Relaxed structures: Immm Rb2PtS2(011) on F-43m BeSe(110)

5 cells of Rb2PtS2(011) on 6 of BeSe(110), with [51-1] along [1-1-4]; the film is strained by +3.6% and −1.9% in the plane and −0.6% along its normal. The learned potential PET-MAD placed the film on the substrate, for up to three pairs of terminations. DFT then relaxed up to 6 Å on each side of the interface, with the rest of the substrate held and the rest of the film rigid, and the same atoms of each slab alone.

The interface (60 Be, 20 Pt, 40 Rb, 40 S and 60 Se atoms), relaxed in r2SCAN+rVV10:
220
Lattice="3.6455 10.311 0 -10.9365 0 0 0 0 53.76" pbc="T T F"
Se -7.289 1.208 6.633
Se -3.643 1.208 6.633
Se 0.002 1.208 6.633
Se -7.289 6.363 6.633
Se -3.643 6.363 6.633
Se 0.002 6.363 6.633
Be -9.112 2.209 7.18
Be -5.466 2.209 7.18
Be -1.821 2.209 7.18
Be -5.466 7.365 7.18
Be -1.821 7.365 7.18
Be 1.825 7.365 7.18
Be -7.288 0.011 8.511
Be -3.643 0.011 8.511
Be 0.003 0.011 8.511
Be -7.288 5.167 8.511
Be -3.643 5.167 8.511
Be 0.003 5.167 8.511
Se -9.112 3.871 8.573
Se -5.467 3.871 8.573
Se -1.821 3.871 8.573
Se -5.467 9.027 8.573
Se -1.821 9.027 8.573
Se 1.824 9.027 8.573
Se -7.29 1.28 10.38
Se -3.645 1.28 10.38
Se 0.001 1.28 10.38
Be -9.112 2.573 10.402
Be -5.467 2.573 10.402
Be -1.821 2.573 10.402
Se -7.29 6.436 10.38
Se -3.645 6.436 10.38
Se 0.001 6.436 10.38
Be -5.467 7.729 10.402
Be -1.821 7.729 10.402
Be 1.824 7.729 10.402
Be -7.291 0 12.201
Be -3.646 0 12.201
Be 0 0 12.201
Se -9.114 3.867 12.201
Se -5.468 3.867 12.201
Se -1.823 3.867 12.201
Be -7.291 5.155 12.201
Be -3.646 5.155 12.201
Be 0 5.155 12.201
Se -5.468 9.022 12.201
Se -1.823 9.022 12.201
Se 1.823 9.022 12.201
Se -7.291 1.289 14.024
Se -3.646 1.289 14.024
Se 0 1.289 14.024
Be -9.114 2.578 14.024
Be -5.468 2.578 14.024
Be -1.823 2.578 14.024
Se -7.291 6.444 14.024
Se -3.646 6.444 14.024
Se 0 6.444 14.024
Be -5.468 7.733 14.024
Be -1.823 7.733 14.024
Be 1.823 7.733 14.024
Be -7.291 0 15.847
Be -3.646 0 15.847
Be 0 0 15.847
Se -9.114 3.867 15.847
Se -5.468 3.867 15.847
Se -1.823 3.867 15.847
Be -7.291 5.155 15.847
Be -3.646 5.155 15.847
Be 0 5.155 15.847
Se -5.468 9.022 15.847
Se -1.823 9.022 15.847
Se 1.823 9.022 15.847
Se -7.291 1.289 17.67
Se -3.646 1.289 17.67
Se 0 1.289 17.67
Be -9.114 2.578 17.67
Be -5.468 2.578 17.67
Be -1.823 2.578 17.67
Se -7.291 6.444 17.67
Se -3.646 6.444 17.67
Se 0 6.444 17.67
Be -5.468 7.733 17.67
Be -1.823 7.733 17.67
Be 1.823 7.733 17.67
Se -9.117 3.857 19.496
Se -5.472 3.86 19.497
Se -1.817 3.857 19.498
Be -3.642 5.147 19.478
Be -7.295 5.153 19.471
Be -0.001 5.154 19.483
Se -5.462 9.01 19.497
Se -1.822 9.011 19.503
Se 1.821 9.014 19.498
Be -7.286 10.301 19.474
Be -3.644 10.304 19.477
Be 0 10.307 19.47
Se -7.294 1.29 21.314
Se -3.643 1.319 21.287
Se 0.008 1.282 21.315
Se -3.64 6.439 21.321
Se -7.294 6.472 21.291
Se -0.004 6.452 21.324
Be -9.111 2.58 21.353
Be -5.478 2.594 21.365
Be -1.802 2.603 21.373
Be -1.824 7.736 21.367
Be -5.461 7.752 21.373
Be 1.806 7.757 21.374
Be -7.269 4.807 22.646
Be 0.004 9.971 22.645
Be -3.622 4.773 22.716
Be -7.279 9.918 22.694
Be -0.01 4.859 22.798
Be -3.677 9.991 22.764
Se -9.098 3.822 23.201
Se -5.466 3.797 23.243
Se -1.825 8.98 23.231
Se -1.803 3.77 23.267
Se -5.47 8.916 23.27
Se 1.803 8.969 23.259
Rb -1.083 1.336 26.188
Rb -3.215 7.427 26.242
Rb -6.131 5.329 26.363
Rb -0.206 9.353 26.401
Rb -8.951 3.147 26.507
S -0.079 6.065 26.74
S -5.907 1.934 26.796
S -3.05 4.081 26.829
S 2.86 8.162 26.805
S -5.194 10.205 26.825
Pt -6.827 0.158 28.044
Pt -3.92 2.229 28.027
Pt -1.01 4.303 28.007
Pt 1.908 6.36 28.008
Pt -6.093 8.398 28.047
S -4.797 0.394 29.247
S -1.894 2.478 29.235
S 0.998 4.55 29.248
S -7.027 6.587 29.261
S -4.066 8.632 29.257
Rb -9.72 1.126 29.827
Rb -6.779 3.185 29.838
Rb -3.885 5.277 29.825
Rb -0.962 7.314 29.811
Rb 1.961 9.398 29.813
Rb -3.491 1.629 32.057
Rb -0.575 3.691 32.057
Rb -8.595 5.753 32.057
Rb -5.679 7.816 32.057
Rb -2.762 9.878 32.057
S -0.385 0.317 32.588
S -8.405 2.379 32.588
S -5.488 4.441 32.588
S -2.572 6.503 32.588
S 0.344 8.566 32.588
Pt -9.326 0.59 33.828
Pt -6.41 2.652 33.828
Pt -3.493 4.714 33.828
Pt -0.577 6.777 33.828
Pt 2.34 8.839 33.828
S -7.33 0.86 35.059
S -4.414 2.922 35.059
S -1.497 4.984 35.059
S 1.419 7.046 35.059
S -6.601 9.108 35.059
Rb -1.302 1.606 35.595
Rb -9.323 3.668 35.595
Rb -6.406 5.73 35.595
Rb -3.49 7.792 35.595
Rb -0.573 9.855 35.595
Rb -8.924 0.032 37.855
Rb -6.008 2.094 37.855
Rb -3.091 4.157 37.855
Rb -0.175 6.219 37.855
Rb 2.741 8.281 37.855
S -2.901 0.782 38.386
S 0.015 2.844 38.386
S -8.005 4.907 38.386
S -5.088 6.969 38.386
S -2.172 9.031 38.386
Pt -0.906 1.055 39.626
Pt -8.926 3.117 39.626
Pt -6.01 5.18 39.626
Pt -3.093 7.242 39.626
Pt -0.177 9.304 39.626
S -9.846 1.325 40.857
S -6.93 3.387 40.857
S -4.014 5.449 40.857
S -1.097 7.511 40.857
S 1.819 9.574 40.857
Rb -6.735 0.009 41.393
Rb -3.819 2.071 41.393
Rb -0.902 4.133 41.393
Rb 2.014 6.196 41.393
Rb -6.006 8.258 41.393
Rb -0.511 0.487 43.61
Rb -8.531 2.55 43.61
Rb -5.614 4.612 43.61
Rb -2.698 6.674 43.61
Rb 0.218 8.736 43.61
S -5.417 1.236 44.21
S -2.5 3.298 44.21
S 0.416 5.36 44.21
S -7.604 7.423 44.21
S -4.688 9.485 44.21
Pt -3.387 1.462 45.416
Pt -0.471 3.524 45.416
Pt -8.491 5.586 45.416
Pt -5.574 7.648 45.416
Pt -2.658 9.71 45.416
S -1.379 1.715 46.633
S -9.399 3.777 46.633
S -6.483 5.839 46.633
S -3.566 7.902 46.633
S -0.65 9.964 46.633
Rb -9.239 0.456 47.104
Rb -6.323 2.518 47.104
Rb -3.406 4.58 47.104
Rb -0.49 6.642 47.104
Rb 2.426 8.705 47.104

The strained slab of Immm Rb2PtS2(011) alone (20 Pt, 40 Rb and 40 S atoms), relaxed in r2SCAN+rVV10:
100
Lattice="3.6455 10.311 0 -10.9365 0 0 0 0 34.56" pbc="T T F"
Rb -0.986 1.182 6.93
Rb -9.007 3.245 6.937
Rb -6.088 5.306 6.932
Rb -3.175 7.37 6.932
Rb -0.257 9.431 6.936
S -5.921 1.976 7.354
S -3.003 4.036 7.351
S -0.089 6.1 7.355
S 2.829 8.161 7.352
S -5.192 10.223 7.353
Pt -6.831 0.169 8.583
Pt -3.914 2.231 8.583
Pt -0.998 4.292 8.583
Pt 1.919 6.356 8.583
Pt -6.102 8.416 8.582
S -4.81 0.404 9.806
S -1.892 2.463 9.804
S 1.023 4.529 9.806
S -6.996 6.588 9.804
S -4.08 8.652 9.805
Rb -9.699 1.13 10.389
Rb -6.782 3.189 10.392
Rb -3.867 5.253 10.388
Rb -0.949 7.315 10.391
Rb 1.966 9.375 10.39
Rb -3.482 1.624 12.615
Rb -0.565 3.687 12.615
Rb -8.585 5.749 12.615
Rb -5.669 7.811 12.615
Rb -2.752 9.873 12.615
S -0.375 0.312 13.147
S -8.395 2.374 13.147
S -5.478 4.437 13.147
S -2.562 6.499 13.147
S 0.354 8.561 13.147
Pt -9.316 0.585 14.386
Pt -6.4 2.648 14.386
Pt -3.483 4.71 14.386
Pt -0.567 6.772 14.386
Pt 2.349 8.834 14.386
S -7.32 0.855 15.617
S -4.404 2.917 15.617
S -1.487 4.979 15.617
S 1.429 7.042 15.617
S -6.591 9.104 15.617
Rb -1.293 1.601 16.153
Rb -9.313 3.663 16.153
Rb -6.396 5.726 16.153
Rb -3.48 7.788 16.153
Rb -0.564 9.85 16.153
Rb -8.914 0.027 18.413
Rb -5.998 2.09 18.413
Rb -3.082 4.152 18.413
Rb -0.165 6.214 18.413
Rb 2.751 8.276 18.413
S -2.891 0.778 18.945
S 0.025 2.84 18.945
S -7.995 4.902 18.945
S -5.078 6.964 18.945
S -2.162 9.026 18.945
Pt -0.896 1.051 20.184
Pt -8.916 3.113 20.184
Pt -6 5.175 20.184
Pt -3.083 7.237 20.184
Pt -0.167 9.3 20.184
S -9.837 1.32 21.415
S -6.92 3.382 21.415
S -4.004 5.445 21.415
S -1.087 7.507 21.415
S 1.829 9.569 21.415
Rb -6.725 0.004 21.951
Rb -3.809 2.067 21.951
Rb -0.893 4.129 21.951
Rb 2.024 6.191 21.951
Rb -5.996 8.253 21.951
Rb -0.501 0.483 24.169
Rb -8.521 2.545 24.169
Rb -5.605 4.607 24.169
Rb -2.688 6.669 24.169
Rb 0.228 8.732 24.169
S -5.407 1.231 24.768
S -2.491 3.293 24.768
S 0.426 5.356 24.768
S -7.594 7.418 24.768
S -4.678 9.48 24.768
Pt -3.377 1.457 25.974
Pt -0.461 3.519 25.974
Pt -8.481 5.582 25.974
Pt -5.565 7.644 25.974
Pt -2.648 9.706 25.974
S -1.369 1.71 27.191
S -9.389 3.772 27.191
S -6.473 5.835 27.191
S -3.557 7.897 27.191
S -0.64 9.959 27.191
Rb -9.229 0.451 27.663
Rb -6.313 2.513 27.663
Rb -3.397 4.576 27.663
Rb -0.48 6.638 27.663
Rb 2.436 8.7 27.663
